Relaxed structures from a DFT study of Cu at the Σ17 (530)[001] symmetric tilt grain boundary in bcc Mo

They can include metastable forms and reference structures, such as a clean host or a free molecule. Learned potentials proposed many of the starting structures, and made any amorphous part.

A periodic cell (1 Cu and 143 Mo atoms), relaxed in r2SCAN with the first 24 atoms held:
144
Lattice="9.4523 0 0 4.7262 9.186 0 0 0 26.3686" pbc="T T T"
Mo 3.284 4.9 0.523
Mo 6.435 4.9 0.523
Mo 9.585 4.9 0.523
Mo 4.811 7.105 0.649
Mo 7.962 7.105 0.649
Mo 11.112 7.105 0.649
Mo 2.116 0.154 1.606
Mo 5.267 0.154 1.606
Mo 8.418 0.154 1.606
Mo 3.649 2.293 1.946
Mo 6.8 2.293 1.946
Mo 9.951 2.293 1.946
Mo 6.012 6.886 24.422
Mo 9.163 6.886 24.422
Mo 12.314 6.886 24.422
Mo 4.479 4.747 24.763
Mo 7.63 4.747 24.763
Mo 10.781 4.747 24.763
Mo 2.448 2.512 25.72
Mo 5.598 2.512 25.72
Mo 8.749 2.512 25.72
Mo 0.921 0.307 25.845
Mo 4.072 0.307 25.845
Mo 7.223 0.307 25.845
Mo 5.051 4.436 2.586
Mo 8.203 4.435 2.586
Mo 11.353 4.436 2.586
Mo 3.486 6.628 3.047
Mo 6.639 6.629 3.048
Mo 9.789 6.629 3.045
Mo 5.148 8.742 3.644
Mo 8.299 8.745 3.649
Mo 11.449 8.745 3.649
Mo 1.994 1.757 4.184
Mo 5.144 1.757 4.184
Mo 8.297 1.756 4.184
Mo 3.545 3.896 4.708
Mo 6.695 3.896 4.707
Mo 9.846 3.9 4.708
Mo 5.117 6.058 5.245
Mo 8.268 6.058 5.244
Mo 11.418 6.058 5.245
Mo 6.704 8.21 5.798
Mo 9.855 8.208 5.801
Mo 13.004 8.207 5.801
Mo 3.556 1.182 6.33
Mo 6.706 1.184 6.327
Mo 9.854 1.183 6.321
Mo 1.969 3.34 6.883
Mo 5.12 3.339 6.885
Mo 8.272 3.343 6.88
Mo 3.546 5.501 7.406
Mo 6.699 5.502 7.401
Mo 9.851 5.508 7.416
Mo 5.134 7.651 7.959
Mo 8.289 7.65 7.958
Mo 11.437 7.653 7.963
Mo 1.986 0.63 8.5
Mo 5.143 0.624 8.515
Mo 8.288 0.634 8.493
Mo 3.53 2.757 9.035
Mo 6.672 2.768 9.029
Mo 9.828 2.765 9.027
Mo 8.246 4.971 9.544
Mo 5.091 4.964 9.55
Mo 11.395 4.97 9.551
Mo 6.768 7.079 10.151
Mo 9.936 7.108 10.211
Mo 13.066 7.096 10.15
Mo 0.494 0.078 10.601
Mo 3.65 0.061 10.601
Mo 6.797 0.091 10.615
Mo 1.839 2.236 11.283
Mo 4.988 2.182 11.335
Mo 8.145 2.227 11.273
Mo 3.392 4.37 11.568
Mo 6.527 4.373 11.573
Mo 9.669 4.381 11.582
Mo 8.586 6.605 12.534
Mo 5.475 6.615 12.597
Cu 10.252 8.703 12.648
Mo 11.825 6.571 12.695
Mo 7.013 8.839 12.651
Mo 13.315 8.816 12.651
Mo 4.542 4.285 13.719
Mo 7.693 4.279 13.715
Mo 10.853 4.277 13.71
Mo 2.952 2.117 13.943
Mo 6.116 2.077 13.9
Mo 9.27 2.112 13.913
Mo 8.924 9.105 14.688
Mo 5.761 9.085 14.75
Mo 12.076 9.083 14.759
Mo 4.241 6.928 15.14
Mo 7.398 6.952 15.12
Mo 10.524 6.954 15.084
Mo 2.8 4.799 15.759
Mo 5.957 4.791 15.751
Mo 9.103 4.791 15.754
Mo 4.373 2.599 16.24
Mo 7.516 2.584 16.23
Mo 10.669 2.586 16.239
Mo 2.738 0.461 16.792
Mo 5.866 0.452 16.787
Mo 9.032 0.458 16.813
Mo 5.886 7.457 17.341
Mo 9.033 7.462 17.327
Mo 12.182 7.458 17.346
Mo 4.332 5.307 17.883
Mo 7.483 5.307 17.873
Mo 10.631 5.311 17.868
Mo 2.758 3.138 18.413
Mo 5.909 3.136 18.409
Mo 9.058 3.138 18.413
Mo 1.176 0.98 18.967
Mo 4.323 0.98 18.959
Mo 7.471 0.98 18.961
Mo 4.324 8.004 19.493
Mo 7.477 8.003 19.484
Mo 10.624 8.002 19.488
Mo 5.908 5.838 20.045
Mo 9.059 5.84 20.042
Mo 12.208 5.84 20.046
Mo 4.332 3.668 20.574
Mo 7.483 3.67 20.573
Mo 10.633 3.672 20.573
Mo 2.748 1.512 21.125
Mo 5.9 1.512 21.126
Mo 9.05 1.512 21.128
Mo 5.901 8.533 21.665
Mo 9.051 8.534 21.662
Mo 12.201 8.535 21.664
Mo 4.355 6.385 22.189
Mo 7.508 6.385 22.188
Mo 10.657 6.385 22.191
Mo 2.785 4.183 22.717
Mo 5.936 4.183 22.717
Mo 9.087 4.183 22.716
Mo 1.118 2.057 23.324
Mo 4.269 2.057 23.324
Mo 7.421 2.058 23.325
Mo 7.413 9.048 23.782
Mo 10.563 9.049 23.784
Mo 13.715 9.048 23.783

A periodic cell (1 Cu and 143 Mo atoms), relaxed in r2SCAN with the first 24 atoms held:
144
Lattice="9.4523 0 0 4.7262 9.186 0 0 0 26.3686" pbc="T T T"
Mo 3.284 4.9 0.523
Mo 6.435 4.9 0.523
Mo 9.585 4.9 0.523
Mo 4.811 7.105 0.649
Mo 7.962 7.105 0.649
Mo 11.112 7.105 0.649
Mo 2.116 0.154 1.606
Mo 5.267 0.154 1.606
Mo 8.418 0.154 1.606
Mo 3.649 2.293 1.946
Mo 6.8 2.293 1.946
Mo 9.951 2.293 1.946
Mo 6.012 6.886 24.422
Mo 9.163 6.886 24.422
Mo 12.314 6.886 24.422
Mo 4.479 4.747 24.763
Mo 7.63 4.747 24.763
Mo 10.781 4.747 24.763
Mo 2.448 2.512 25.72
Mo 5.598 2.512 25.72
Mo 8.749 2.512 25.72
Mo 0.921 0.307 25.845
Mo 4.072 0.307 25.845
Mo 7.223 0.307 25.845
Mo 5.051 4.436 2.58
Mo 8.202 4.439 2.587
Mo 11.352 4.441 2.587
Mo 3.489 6.633 3.046
Mo 6.636 6.632 3.045
Mo 9.789 6.632 3.046
Mo 8.298 8.748 3.647
Mo 11.45 8.748 3.648
Mo 5.147 8.754 3.65
Mo 1.991 1.761 4.182
Mo 5.143 1.76 4.184
Mo 8.295 1.761 4.184
Mo 3.544 3.905 4.707
Mo 6.697 3.904 4.707
Mo 9.847 3.901 4.704
Mo 5.117 6.065 5.235
Mo 8.267 6.065 5.243
Mo 11.418 6.065 5.247
Mo 6.705 8.217 5.795
Mo 9.855 8.214 5.801
Mo 13.006 8.217 5.8
Mo 3.558 1.192 6.319
Mo 6.708 1.193 6.326
Mo 9.857 1.202 6.34
Mo 1.966 3.346 6.88
Mo 5.121 3.348 6.879
Mo 8.271 3.349 6.884
Mo 3.553 5.515 7.397
Mo 6.696 5.514 7.397
Mo 9.849 5.507 7.403
Mo 5.137 7.666 7.951
Mo 8.292 7.664 7.952
Mo 11.438 7.668 7.963
Mo 1.986 0.641 8.495
Mo 5.145 0.637 8.5
Mo 8.287 0.647 8.503
Mo 3.533 2.774 9.018
Mo 6.684 2.782 9.032
Mo 9.824 2.819 9.084
Mo 5.09 4.978 9.538
Mo 8.231 4.994 9.532
Mo 11.415 4.984 9.512
Mo 6.775 7.081 10.155
Mo 9.927 7.052 10.168
Mo 13.073 7.094 10.161
Mo 0.495 0.096 10.597
Mo 3.654 0.072 10.589
Mo 6.796 0.112 10.616
Mo 1.837 2.226 11.282
Mo 4.994 2.252 11.268
Mo 8.19 2.297 11.29
Cu 9.767 4.495 11.441
Mo 3.364 4.388 11.571
Mo 6.518 4.396 11.569
Mo 5.479 6.67 12.558
Mo 7.019 8.838 12.65
Mo 8.687 6.601 12.732
Mo 11.813 6.632 12.661
Mo 10.129 8.808 12.661
Mo 13.303 8.848 12.658
Mo 10.798 4.234 13.655
Mo 4.558 4.292 13.691
Mo 7.724 4.268 13.676
Mo 2.965 2.126 13.889
Mo 6.142 2.092 13.869
Mo 9.275 2.066 13.948
Mo 5.783 9.055 14.771
Mo 8.919 9.085 14.778
Mo 12.072 9.072 14.778
Mo 4.236 6.907 15.126
Mo 7.391 6.916 15.119
Mo 10.535 6.917 15.131
Mo 2.787 4.766 15.704
Mo 5.954 4.763 15.746
Mo 9.113 4.769 15.727
Mo 4.371 2.581 16.223
Mo 7.522 2.572 16.232
Mo 10.673 2.575 16.232
Mo 2.726 0.443 16.823
Mo 5.875 0.444 16.821
Mo 9.028 0.441 16.823
Mo 9.031 7.433 17.349
Mo 12.183 7.429 17.348
Mo 5.878 7.43 17.351
Mo 4.324 5.288 17.872
Mo 7.482 5.287 17.867
Mo 10.63 5.286 17.866
Mo 2.756 3.13 18.406
Mo 5.906 3.125 18.412
Mo 9.057 3.124 18.41
Mo 1.17 0.965 18.97
Mo 4.322 0.966 18.97
Mo 7.472 0.966 18.969
Mo 4.323 7.986 19.494
Mo 7.472 7.983 19.495
Mo 10.625 7.985 19.495
Mo 5.903 5.823 20.045
Mo 9.056 5.825 20.047
Mo 12.207 5.824 20.046
Mo 4.329 3.657 20.573
Mo 7.48 3.66 20.573
Mo 10.631 3.659 20.573
Mo 2.747 1.503 21.127
Mo 5.898 1.502 21.129
Mo 9.049 1.502 21.128
Mo 5.9 8.523 21.666
Mo 9.05 8.525 21.667
Mo 12.201 8.525 21.667
Mo 4.356 6.377 22.189
Mo 7.507 6.377 22.193
Mo 10.658 6.376 22.19
Mo 2.785 4.176 22.718
Mo 5.936 4.177 22.718
Mo 9.086 4.176 22.719
Mo 1.118 2.053 23.326
Mo 4.269 2.053 23.327
Mo 7.42 2.053 23.327
Mo 7.413 9.044 23.784
Mo 10.564 9.043 23.784
Mo 13.715 9.043 23.784

A periodic cell (1 Cu and 144 Mo atoms), relaxed in r2SCAN with the first 24 atoms held:
145
Lattice="9.4523 0 0 4.7262 9.186 0 0 0 26.3686" pbc="T T T"
Mo 3.284 4.9 0.523
Mo 6.435 4.9 0.523
Mo 9.585 4.9 0.523
Mo 4.811 7.105 0.649
Mo 7.962 7.105 0.649
Mo 11.112 7.105 0.649
Mo 2.116 0.154 1.606
Mo 5.267 0.154 1.606
Mo 8.418 0.154 1.606
Mo 3.649 2.293 1.946
Mo 6.8 2.293 1.946
Mo 9.951 2.293 1.946
Mo 6.012 6.886 24.422
Mo 9.163 6.886 24.422
Mo 12.314 6.886 24.422
Mo 4.479 4.747 24.763
Mo 7.63 4.747 24.763
Mo 10.781 4.747 24.763
Mo 2.448 2.512 25.72
Mo 5.598 2.512 25.72
Mo 8.749 2.512 25.72
Mo 0.921 0.307 25.845
Mo 4.072 0.307 25.845
Mo 7.223 0.307 25.845
Mo 5.059 4.431 2.571
Mo 8.211 4.431 2.571
Mo 11.36 4.43 2.569
Mo 3.498 6.627 3.026
Mo 6.65 6.623 3.023
Mo 9.8 6.626 3.026
Mo 5.162 8.739 3.627
Mo 8.314 8.737 3.625
Mo 11.465 8.74 3.628
Mo 2.015 1.756 4.161
Mo 5.168 1.754 4.16
Mo 8.315 1.755 4.162
Mo 3.568 3.899 4.681
Mo 6.72 3.897 4.684
Mo 9.867 3.899 4.68
Mo 5.143 6.055 5.212
Mo 8.291 6.055 5.215
Mo 11.444 6.056 5.211
Mo 6.731 8.196 5.752
Mo 9.883 8.204 5.769
Mo 13.032 8.206 5.768
Mo 3.589 1.176 6.275
Mo 6.74 1.181 6.289
Mo 9.886 1.179 6.286
Mo 5.166 3.344 6.841
Mo 8.306 3.342 6.846
Mo 2.008 3.35 6.832
Mo 3.585 5.51 7.366
Mo 6.737 5.502 7.369
Mo 9.885 5.503 7.372
Mo 5.176 7.646 7.912
Mo 8.329 7.646 7.916
Mo 11.482 7.653 7.915
Mo 2.034 0.601 8.403
Mo 5.189 0.622 8.457
Mo 8.335 0.625 8.461
Mo 3.611 2.782 8.918
Mo 6.734 2.766 8.992
Mo 9.879 2.77 8.957
Mo 5.146 4.976 9.519
Mo 8.29 4.967 9.524
Mo 11.44 4.997 9.496
Mo 3.66 7.091 10.122
Mo 6.807 7.076 10.108
Mo 9.964 7.07 10.127
Mo 0.547 0.064 10.54
Mo 3.701 0.061 10.554
Mo 6.835 0.059 10.573
Mo 2.139 2.273 10.909
Mo 8.165 2.223 11.212
Mo 5.069 2.227 11.285
Mo 9.721 4.346 11.543
Mo 3.443 4.418 11.533
Mo 6.57 4.379 11.576
Mo 8.634 6.591 12.49
Mo 5.468 6.646 12.563
Mo 7.092 8.757 12.644
Cu 10.252 1.607 12.673
Mo 11.77 6.584 12.695
Mo 10.197 8.848 12.657
Mo 13.327 8.793 12.655
Mo 10.79 4.228 13.74
Mo 4.5 4.301 13.728
Mo 7.641 4.354 13.774
Mo 6.005 2.128 13.942
Mo 2.954 2.117 14.041
Mo 8.851 2.147 14.423
Mo 5.72 9.114 14.76
Mo 8.89 9.077 14.764
Mo 12.015 9.089 14.774
Mo 4.197 6.948 15.157
Mo 7.342 6.948 15.167
Mo 10.497 6.923 15.154
Mo 2.744 4.808 15.774
Mo 5.892 4.814 15.798
Mo 9.053 4.837 15.831
Mo 4.301 2.603 16.292
Mo 10.605 2.609 16.332
Mo 7.404 2.618 16.389
Mo 2.676 0.462 16.839
Mo 8.978 0.432 16.9
Mo 5.823 0.454 16.855
Mo 5.837 7.474 17.375
Mo 8.985 7.474 17.386
Mo 12.139 7.465 17.38
Mo 4.284 5.321 17.915
Mo 7.434 5.325 17.927
Mo 10.592 5.317 17.92
Mo 2.718 3.147 18.457
Mo 5.857 3.15 18.472
Mo 9.018 3.151 18.477
Mo 1.135 0.981 19.009
Mo 4.281 0.983 19.009
Mo 7.432 0.976 19.025
Mo 4.289 8 19.541
Mo 7.438 8.01 19.526
Mo 10.59 8.005 19.527
Mo 9.027 5.849 20.08
Mo 12.18 5.847 20.075
Mo 5.874 5.851 20.076
Mo 4.3 3.674 20.603
Mo 7.451 3.675 20.612
Mo 10.607 3.676 20.609
Mo 2.721 1.513 21.16
Mo 5.867 1.513 21.167
Mo 9.023 1.515 21.162
Mo 5.878 8.537 21.692
Mo 9.027 8.538 21.69
Mo 12.178 8.535 21.694
Mo 4.338 6.385 22.211
Mo 7.489 6.389 22.21
Mo 10.639 6.388 22.21
Mo 2.77 4.184 22.734
Mo 5.923 4.185 22.733
Mo 9.075 4.183 22.735
Mo 1.103 2.059 23.347
Mo 4.252 2.059 23.342
Mo 7.404 2.059 23.347
Mo 7.402 9.045 23.801
Mo 10.552 9.044 23.803
Mo 13.704 9.045 23.799

A periodic cell (1 Cu and 143 Mo atoms), relaxed in r2SCAN with the first 24 atoms held:
144
Lattice="9.4523 0 0 4.7262 9.186 0 0 0 26.3686" pbc="T T T"
Mo 3.284 4.9 0.523
Mo 6.435 4.9 0.523
Mo 9.585 4.9 0.523
Mo 4.811 7.105 0.649
Mo 7.962 7.105 0.649
Mo 11.112 7.105 0.649
Mo 2.116 0.154 1.606
Mo 5.267 0.154 1.606
Mo 8.418 0.154 1.606
Mo 3.649 2.293 1.946
Mo 6.8 2.293 1.946
Mo 9.951 2.293 1.946
Mo 6.012 6.886 24.422
Mo 9.163 6.886 24.422
Mo 12.314 6.886 24.422
Mo 4.479 4.747 24.763
Mo 7.63 4.747 24.763
Mo 10.781 4.747 24.763
Mo 2.448 2.512 25.72
Mo 5.598 2.512 25.72
Mo 8.749 2.512 25.72
Mo 0.921 0.307 25.845
Mo 4.072 0.307 25.845
Mo 7.223 0.307 25.845
Mo 5.05 4.443 2.582
Mo 8.199 4.441 2.583
Mo 11.351 4.443 2.584
Mo 3.486 6.637 3.043
Mo 6.637 6.639 3.043
Mo 9.787 6.636 3.042
Mo 5.146 8.756 3.647
Mo 8.297 8.755 3.646
Mo 11.448 8.755 3.647
Mo 1.992 1.769 4.178
Mo 5.145 1.772 4.179
Mo 8.294 1.77 4.183
Mo 3.541 3.913 4.704
Mo 6.694 3.914 4.7
Mo 9.845 3.914 4.707
Mo 5.115 6.072 5.237
Mo 8.264 6.072 5.238
Mo 11.416 6.076 5.24
Mo 6.699 8.231 5.798
Mo 9.851 8.225 5.79
Mo 13.002 8.226 5.793
Mo 3.55 1.206 6.316
Mo 6.701 1.206 6.322
Mo 9.851 1.208 6.321
Mo 1.966 3.367 6.874
Mo 5.118 3.366 6.875
Mo 8.266 3.366 6.877
Mo 3.541 5.529 7.401
Mo 6.693 5.525 7.397
Mo 9.843 5.527 7.401
Mo 5.131 7.682 7.945
Mo 8.28 7.677 7.943
Mo 11.432 7.679 7.959
Mo 1.979 0.679 8.494
Mo 5.131 0.657 8.481
Mo 8.281 0.658 8.489
Mo 3.532 2.806 9.03
Mo 6.676 2.799 9.022
Mo 9.826 2.797 9.038
Mo 5.087 5.009 9.543
Mo 8.241 5.01 9.549
Mo 11.384 4.984 9.54
Mo 6.756 7.122 10.138
Mo 9.915 7.127 10.141
Mo 13.06 7.122 10.147
Mo 0.483 0.117 10.582
Mo 3.621 0.119 10.57
Mo 6.776 0.139 10.596
Mo 4.963 2.285 11.25
Mo 8.205 2.28 11.254
Cu 1.891 2.228 11.417
Mo 3.378 4.439 11.575
Mo 6.535 4.415 11.569
Mo 9.688 4.438 11.568
Mo 8.575 6.673 12.521
Mo 11.731 6.685 12.523
Mo 5.455 6.671 12.579
Mo 6.964 8.903 12.637
Mo 13.289 8.87 12.644
Mo 10.126 8.872 12.65
Mo 4.57 4.263 13.681
Mo 7.734 4.284 13.693
Mo 10.911 4.253 13.687
Mo 6.184 2.094 13.864
Mo 9.309 2.09 13.896
Mo 2.999 2.048 13.99
Mo 8.914 9.039 14.784
Mo 12.067 9.04 14.77
Mo 5.77 9.055 14.769
Mo 4.23 6.896 15.117
Mo 7.378 6.898 15.112
Mo 10.535 6.888 15.111
Mo 5.964 4.752 15.747
Mo 2.817 4.758 15.761
Mo 9.123 4.751 15.755
Mo 4.389 2.561 16.233
Mo 7.533 2.559 16.223
Mo 10.688 2.558 16.243
Mo 2.727 0.425 16.832
Mo 5.88 0.428 16.821
Mo 9.03 0.428 16.818
Mo 5.885 7.422 17.348
Mo 9.033 7.417 17.351
Mo 12.184 7.422 17.351
Mo 4.337 5.275 17.877
Mo 7.487 5.273 17.873
Mo 10.637 5.274 17.877
Mo 2.763 3.111 18.419
Mo 5.915 3.111 18.418
Mo 9.064 3.11 18.417
Mo 1.176 0.953 18.975
Mo 4.328 0.955 18.97
Mo 7.48 0.954 18.971
Mo 4.327 7.976 19.494
Mo 7.479 7.974 19.498
Mo 10.629 7.975 19.493
Mo 5.91 5.817 20.049
Mo 9.061 5.815 20.049
Mo 12.212 5.817 20.05
Mo 4.335 3.65 20.578
Mo 7.484 3.65 20.575
Mo 10.635 3.651 20.578
Mo 2.75 1.495 21.131
Mo 5.901 1.494 21.132
Mo 9.051 1.494 21.131
Mo 5.902 8.518 21.669
Mo 9.053 8.518 21.668
Mo 12.203 8.518 21.668
Mo 4.357 6.371 22.19
Mo 7.508 6.371 22.191
Mo 10.659 6.372 22.191
Mo 2.786 4.171 22.721
Mo 5.936 4.171 22.721
Mo 9.088 4.171 22.721
Mo 1.12 2.049 23.328
Mo 4.271 2.049 23.328
Mo 7.421 2.049 23.327
Mo 7.414 9.039 23.786
Mo 10.565 9.039 23.786
Mo 13.716 9.039 23.785

A periodic cell (1 Cu and 143 Mo atoms), relaxed in r2SCAN with the first 24 atoms held:
144
Lattice="9.4523 0 0 4.7262 9.186 0 0 0 26.3686" pbc="T T T"
Mo 3.284 4.9 0.523
Mo 6.435 4.9 0.523
Mo 9.585 4.9 0.523
Mo 4.811 7.105 0.649
Mo 7.962 7.105 0.649
Mo 11.112 7.105 0.649
Mo 2.116 0.154 1.606
Mo 5.267 0.154 1.606
Mo 8.418 0.154 1.606
Mo 3.649 2.293 1.946
Mo 6.8 2.293 1.946
Mo 9.951 2.293 1.946
Mo 6.012 6.886 24.422
Mo 9.163 6.886 24.422
Mo 12.314 6.886 24.422
Mo 4.479 4.747 24.763
Mo 7.63 4.747 24.763
Mo 10.781 4.747 24.763
Mo 2.448 2.512 25.72
Mo 5.598 2.512 25.72
Mo 8.749 2.512 25.72
Mo 0.921 0.307 25.845
Mo 4.072 0.307 25.845
Mo 7.223 0.307 25.845
Mo 5.049 4.439 2.583
Mo 8.2 4.439 2.582
Mo 11.351 4.438 2.585
Mo 3.485 6.634 3.047
Mo 6.634 6.635 3.044
Mo 9.787 6.632 3.041
Mo 5.145 8.748 3.641
Mo 11.446 8.749 3.648
Mo 8.298 8.75 3.649
Mo 1.991 1.758 4.18
Mo 5.143 1.762 4.182
Mo 8.293 1.76 4.178
Mo 3.543 3.903 4.699
Mo 6.693 3.902 4.7
Mo 9.844 3.909 4.71
Mo 5.112 6.066 5.242
Mo 8.263 6.067 5.235
Mo 11.415 6.067 5.237
Mo 6.7 8.215 5.795
Mo 9.852 8.213 5.791
Mo 13.002 8.217 5.796
Mo 3.555 1.194 6.319
Mo 6.707 1.191 6.32
Mo 9.854 1.189 6.319
Mo 5.116 3.347 6.88
Mo 8.268 3.349 6.864
Mo 1.967 3.351 6.867
Mo 3.545 5.512 7.394
Mo 6.694 5.513 7.392
Mo 9.846 5.537 7.415
Mo 5.133 7.669 7.953
Mo 8.28 7.668 7.962
Mo 11.442 7.666 7.958
Mo 1.978 0.65 8.486
Mo 5.136 0.614 8.494
Mo 8.278 0.651 8.489
Mo 3.525 2.78 9.019
Mo 6.667 2.787 9.014
Mo 9.823 2.784 9.006
Mo 5.089 5.003 9.534
Mo 8.233 4.975 9.504
Mo 11.394 4.977 9.509
Mo 13.028 7.108 10.15
Mo 6.795 7.106 10.152
Cu 9.908 7.058 10.309
Mo 0.489 0.112 10.59
Mo 3.647 0.101 10.591
Mo 6.792 0.126 10.599
Mo 5.001 2.275 11.24
Mo 1.836 2.282 11.258
Mo 8.159 2.286 11.251
Mo 9.7 4.458 11.527
Mo 3.383 4.424 11.556
Mo 6.534 4.424 11.565
Mo 5.468 6.679 12.548
Mo 10.111 8.786 12.614
Mo 7.001 8.873 12.626
Mo 13.281 8.864 12.641
Mo 11.802 6.646 12.684
Mo 8.678 6.56 12.837
Mo 4.57 4.301 13.695
Mo 7.712 4.274 13.707
Mo 10.85 4.301 13.688
Mo 9.337 2.102 13.839
Mo 3.023 2.117 13.876
Mo 6.167 2.079 13.851
Mo 5.784 9.069 14.763
Mo 8.938 9.098 14.768
Mo 12.075 9.073 14.775
Mo 4.242 6.929 15.128
Mo 7.381 6.938 15.143
Mo 10.542 6.931 15.159
Mo 2.811 4.783 15.741
Mo 9.113 4.778 15.749
Mo 5.962 4.774 15.758
Mo 4.381 2.588 16.228
Mo 7.531 2.575 16.226
Mo 10.68 2.588 16.221
Mo 2.734 0.457 16.817
Mo 5.882 0.456 16.823
Mo 9.034 0.456 16.815
Mo 5.885 7.445 17.357
Mo 12.191 7.446 17.358
Mo 9.035 7.45 17.356
Mo 4.333 5.297 17.878
Mo 7.485 5.297 17.876
Mo 10.637 5.295 17.879
Mo 2.76 3.135 18.412
Mo 5.911 3.132 18.415
Mo 9.062 3.133 18.414
Mo 1.178 0.979 18.969
Mo 4.329 0.978 18.971
Mo 7.481 0.976 18.97
Mo 4.329 7.996 19.495
Mo 7.477 7.996 19.498
Mo 10.631 7.996 19.498
Mo 9.062 5.834 20.05
Mo 5.911 5.832 20.053
Mo 12.212 5.832 20.05
Mo 4.333 3.666 20.577
Mo 7.485 3.666 20.576
Mo 10.635 3.666 20.576
Mo 2.749 1.51 21.129
Mo 5.9 1.51 21.131
Mo 9.051 1.509 21.129
Mo 5.902 8.532 21.667
Mo 9.053 8.532 21.668
Mo 12.204 8.531 21.669
Mo 4.359 6.383 22.192
Mo 7.509 6.383 22.193
Mo 10.66 6.382 22.193
Mo 2.787 4.18 22.72
Mo 5.937 4.18 22.721
Mo 9.088 4.18 22.719
Mo 1.121 2.057 23.327
Mo 4.272 2.057 23.327
Mo 7.423 2.057 23.328
Mo 7.414 9.046 23.785
Mo 10.564 9.046 23.785
Mo 13.715 9.046 23.784

A periodic cell (1 Cu and 143 Mo atoms), relaxed in r2SCAN with the first 24 atoms held:
144
Lattice="9.4523 0 0 4.7262 9.186 0 0 0 26.3686" pbc="T T T"
Mo 3.284 4.9 0.523
Mo 6.435 4.9 0.523
Mo 9.585 4.9 0.523
Mo 4.811 7.105 0.649
Mo 7.962 7.105 0.649
Mo 11.112 7.105 0.649
Mo 2.116 0.154 1.606
Mo 5.267 0.154 1.606
Mo 8.418 0.154 1.606
Mo 3.649 2.293 1.946
Mo 6.8 2.293 1.946
Mo 9.951 2.293 1.946
Mo 6.012 6.886 24.422
Mo 9.163 6.886 24.422
Mo 12.314 6.886 24.422
Mo 4.479 4.747 24.763
Mo 7.63 4.747 24.763
Mo 10.781 4.747 24.763
Mo 2.448 2.512 25.72
Mo 5.598 2.512 25.72
Mo 8.749 2.512 25.72
Mo 0.921 0.307 25.845
Mo 4.072 0.307 25.845
Mo 7.223 0.307 25.845
Mo 5.044 4.455 2.582
Mo 8.195 4.456 2.581
Mo 11.345 4.457 2.583
Mo 3.478 6.652 3.041
Mo 6.627 6.652 3.043
Mo 9.779 6.652 3.044
Mo 5.142 8.775 3.649
Mo 8.293 8.774 3.649
Mo 11.444 8.774 3.649
Mo 1.987 1.792 4.175
Mo 5.137 1.792 4.176
Mo 8.287 1.793 4.177
Mo 3.535 3.941 4.702
Mo 6.686 3.94 4.701
Mo 9.837 3.939 4.701
Mo 5.106 6.105 5.235
Mo 8.258 6.102 5.235
Mo 11.409 6.105 5.238
Mo 6.693 8.261 5.792
Mo 9.842 8.262 5.793
Mo 12.993 8.26 5.789
Mo 3.543 1.245 6.318
Mo 6.694 1.244 6.319
Mo 9.842 1.244 6.321
Mo 1.955 3.406 6.873
Mo 5.106 3.402 6.872
Mo 8.258 3.407 6.876
Mo 3.53 5.568 7.4
Mo 6.681 5.567 7.392
Mo 9.835 5.57 7.393
Mo 5.114 7.73 7.947
Mo 8.267 7.728 7.942
Mo 11.421 7.731 7.946
Mo 1.962 0.714 8.485
Mo 5.114 0.707 8.491
Mo 8.264 0.708 8.487
Mo 3.516 2.857 9.029
Mo 6.666 2.859 9.019
Mo 9.816 2.87 9.027
Mo 5.088 5.044 9.547
Mo 8.238 5.061 9.546
Mo 11.389 5.05 9.552
Mo 6.711 7.185 10.112
Mo 9.892 7.169 10.132
Mo 13.031 7.176 10.13
Mo 0.444 0.204 10.597
Mo 3.599 0.17 10.593
Mo 6.742 0.207 10.618
Mo 1.869 2.344 11.239
Mo 8.178 2.347 11.236
Mo 5.015 2.331 11.254
Mo 3.409 4.506 11.613
Mo 6.559 4.492 11.606
Mo 9.682 4.53 11.629
Mo 5.374 6.731 12.43
Cu 8.303 6.703 12.407
Mo 11.567 6.716 12.417
Mo 6.9 8.946 12.64
Mo 10.054 8.858 12.643
Mo 13.214 8.871 12.634
Mo 10.974 4.222 13.704
Mo 4.673 4.252 13.716
Mo 7.878 4.303 13.704
Mo 3.091 2.07 13.822
Mo 6.258 2.073 13.769
Mo 9.382 2.066 13.813
Mo 5.753 8.975 14.777
Mo 8.891 8.994 14.794
Mo 12.046 8.989 14.777
Mo 4.212 6.841 15.088
Mo 7.381 6.81 15.117
Mo 10.523 6.827 15.102
Mo 2.854 4.681 15.782
Mo 6.009 4.682 15.792
Mo 9.162 4.679 15.801
Mo 4.411 2.498 16.219
Mo 7.562 2.5 16.208
Mo 10.711 2.491 16.228
Mo 2.726 0.379 16.825
Mo 5.879 0.38 16.82
Mo 9.031 0.377 16.814
Mo 5.89 7.367 17.343
Mo 9.04 7.362 17.346
Mo 12.192 7.367 17.339
Mo 4.353 5.227 17.88
Mo 7.504 5.225 17.89
Mo 10.659 5.224 17.89
Mo 2.778 3.06 18.425
Mo 5.93 3.059 18.426
Mo 9.078 3.057 18.425
Mo 1.188 0.908 18.969
Mo 4.34 0.91 18.967
Mo 7.49 0.91 18.965
Mo 4.338 7.937 19.492
Mo 7.49 7.936 19.493
Mo 10.64 7.937 19.491
Mo 5.92 5.782 20.051
Mo 9.072 5.78 20.054
Mo 12.223 5.782 20.054
Mo 4.344 3.616 20.577
Mo 7.493 3.615 20.579
Mo 10.645 3.615 20.58
Mo 2.757 1.465 21.131
Mo 5.908 1.464 21.132
Mo 9.059 1.465 21.131
Mo 5.909 8.492 21.667
Mo 9.06 8.492 21.667
Mo 12.212 8.492 21.665
Mo 4.362 6.35 22.19
Mo 7.512 6.35 22.19
Mo 10.664 6.35 22.19
Mo 2.791 4.151 22.726
Mo 5.942 4.152 22.725
Mo 9.093 4.152 22.726
Mo 1.127 2.034 23.329
Mo 4.278 2.035 23.329
Mo 7.428 2.034 23.329
Mo 7.419 9.027 23.785
Mo 10.57 9.026 23.786
Mo 13.721 9.026 23.785
